Relaxed structures: CuZn(110) on TaN(10−10) (tungsten carbide structure)

The metal film is strained to fit the substrate, and the learned potential PET-MAD placed it. DFT then relaxed the substrate's upper half and the film's two nearest planes, with the rest of the film rigid.

The strained film alone (24 Cu and 24 Zn atoms), relaxed in r2SCAN+rVV10:
48
Lattice="-8.7895 0 0 2.9298 -8.6401 0 0 0 27.694" pbc="T T F"
Zn -4.843 -6.752 16.042
Zn -1.937 -2.418 16.045
Zn 0.019 -8.232 16.056
Zn -0.958 -5.304 16.068
Zn -5.852 -3.896 16.06
Zn -6.809 -0.977 16.059
Cu -2.421 -7.478 16.188
Cu 1.5 -6.094 16.172
Cu -3.399 -4.578 16.176
Cu 0.498 -3.123 16.194
Cu -4.384 -1.755 16.177
Cu -0.464 -0.258 16.179
Cu -4.356 -8.178 18.095
Zn 1.981 -7.48 18.125
Cu -0.462 -6.756 18.078
Zn -2.893 -6.02 18.113
Cu -5.341 -5.33 18.09
Zn 1.012 -4.596 18.099
Cu -1.43 -3.856 18.089
Zn -3.881 -3.162 18.123
Cu -6.32 -2.429 18.089
Zn 0.032 -1.693 18.119
Cu -2.418 -1.004 18.102
Zn -4.849 -0.28 18.105
Zn 0.049 -8.187 20.073
Cu -2.393 -7.467 20.073
Zn -4.834 -6.747 20.073
Cu 1.514 -6.027 20.073
Zn -0.928 -5.307 20.073
Cu -3.369 -4.587 20.073
Zn -5.811 -3.867 20.073
Cu 0.537 -3.147 20.073
Zn -1.904 -2.427 20.073
Cu -4.346 -1.707 20.073
Zn -6.787 -0.987 20.073
Cu -0.44 -0.267 20.073
Cu -4.346 -8.187 22.129
Zn 2.002 -7.467 22.128
Cu -0.44 -6.747 22.129
Zn -2.881 -6.027 22.128
Cu -5.322 -5.307 22.129
Zn 1.026 -4.587 22.128
Cu -1.416 -3.867 22.129
Zn -3.858 -3.147 22.128
Cu -6.299 -2.427 22.129
Zn 0.049 -1.707 22.128
Cu -2.393 -0.987 22.129
Zn -4.834 -0.267 22.128

The substrate's slab alone (36 N and 36 Ta atoms), relaxed in r2SCAN+rVV10:
72
Lattice="-8.7895 0 0 2.9298 -8.6401 0 0 0 27.694" pbc="T T F"
N -5.885 -5.778 5.5
N -2.955 -5.778 5.5
N -0.025 -5.778 5.5
N -5.885 -2.898 5.5
N -2.955 -2.898 5.5
N -0.025 -2.898 5.5
N -5.885 -0.018 5.5
N -2.955 -0.018 5.5
N -0.025 -0.018 5.5
Ta -4.418 -7.217 5.958
Ta -1.488 -7.217 5.958
Ta 1.441 -7.217 5.958
Ta -4.418 -4.337 5.958
Ta -1.488 -4.337 5.958
Ta 1.441 -4.337 5.958
Ta -7.348 -1.457 5.958
Ta -4.418 -1.457 5.958
Ta -1.488 -1.457 5.958
Ta -5.859 -5.761 8.303
Ta -2.93 -5.761 8.303
Ta 0 -5.761 8.303
Ta -5.859 -2.881 8.303
Ta -2.93 -2.881 8.303
Ta 0 -2.881 8.303
Ta -5.859 -0.001 8.303
Ta -2.93 -0.001 8.303
Ta 0 -0.001 8.303
N -4.395 -7.2 9.175
N -1.465 -7.2 9.175
N 1.465 -7.2 9.175
N -4.395 -4.32 9.175
N -1.465 -4.32 9.175
N 1.465 -4.32 9.175
N -7.325 -1.44 9.175
N -4.395 -1.44 9.175
N -1.465 -1.44 9.175
Ta -4.395 -5.76 10.866
Ta -1.465 -5.76 10.866
Ta 1.465 -5.76 10.866
Ta -7.324 -2.88 10.866
Ta -4.395 -2.88 10.866
Ta -1.465 -2.88 10.866
Ta -7.324 0 10.866
Ta -4.395 0 10.866
Ta -1.465 0 10.866
N -5.859 -7.2 11.704
N -2.93 -7.2 11.704
N 0 -7.2 11.704
N -5.859 -4.32 11.704
N -2.929 -4.32 11.704
N 0 -4.32 11.704
N -5.859 -1.44 11.704
N -2.929 -1.44 11.704
N 0 -1.44 11.704
Ta -5.859 -5.761 13.458
Ta -2.929 -5.761 13.458
Ta 0 -5.761 13.458
Ta -5.859 -2.881 13.458
Ta -2.929 -2.881 13.458
Ta 0 -2.881 13.458
Ta -5.859 -0.001 13.458
Ta -2.929 -0.001 13.458
Ta 0 -0.001 13.458
N -4.395 -7.201 14.061
N -1.465 -7.201 14.061
N 1.465 -7.201 14.061
N -4.395 -4.321 14.061
N -1.465 -4.321 14.061
N 1.465 -4.321 14.061
N -7.324 -1.44 14.061
N -4.395 -1.44 14.061
N -1.465 -1.44 14.061

The strained film alone (24 Cu and 24 Zn atoms), relaxed in r2SCAN+rVV10:
48
Lattice="-8.7895 0 0 2.9298 -8.6401 0 0 0 27.694" pbc="T T F"
Zn 0.176 -8.065 16.434
Zn -4.707 -6.625 16.434
Zn -0.801 -5.185 16.434
Zn -5.684 -3.745 16.434
Zn -1.778 -2.305 16.434
Zn -6.661 -0.865 16.434
Cu -2.266 -7.344 16.572
Cu 1.641 -5.904 16.572
Cu -3.242 -4.464 16.572
Cu 0.664 -3.024 16.572
Cu -4.219 -1.584 16.572
Cu -0.313 -0.144 16.572
Cu -4.22 -8.065 18.473
Zn 2.128 -7.345 18.501
Cu -0.314 -6.625 18.473
Zn -2.755 -5.905 18.501
Cu -5.197 -5.185 18.473
Zn 1.151 -4.465 18.501
Cu -1.291 -3.745 18.473
Zn -3.732 -3.025 18.501
Cu -6.174 -2.305 18.473
Zn 0.174 -1.585 18.501
Cu -2.267 -0.865 18.473
Zn -4.708 -0.145 18.501
Zn 0.177 -8.063 20.46
Cu -2.265 -7.343 20.46
Zn -4.707 -6.623 20.46
Cu 1.641 -5.903 20.46
Zn -0.8 -5.183 20.46
Cu -3.242 -4.463 20.46
Zn -5.683 -3.743 20.46
Cu 0.665 -3.023 20.46
Zn -1.777 -2.303 20.46
Cu -4.218 -1.583 20.46
Zn -6.66 -0.863 20.46
Cu -0.312 -0.143 20.46
Cu -4.218 -8.063 22.515
Zn 2.13 -7.343 22.515
Cu -0.312 -6.623 22.515
Zn -2.753 -5.903 22.515
Cu -5.195 -5.183 22.515
Zn 1.153 -4.463 22.515
Cu -1.288 -3.743 22.515
Zn -3.73 -3.023 22.515
Cu -6.171 -2.303 22.515
Zn 0.177 -1.583 22.515
Cu -2.265 -0.863 22.515
Zn -4.706 -0.143 22.515
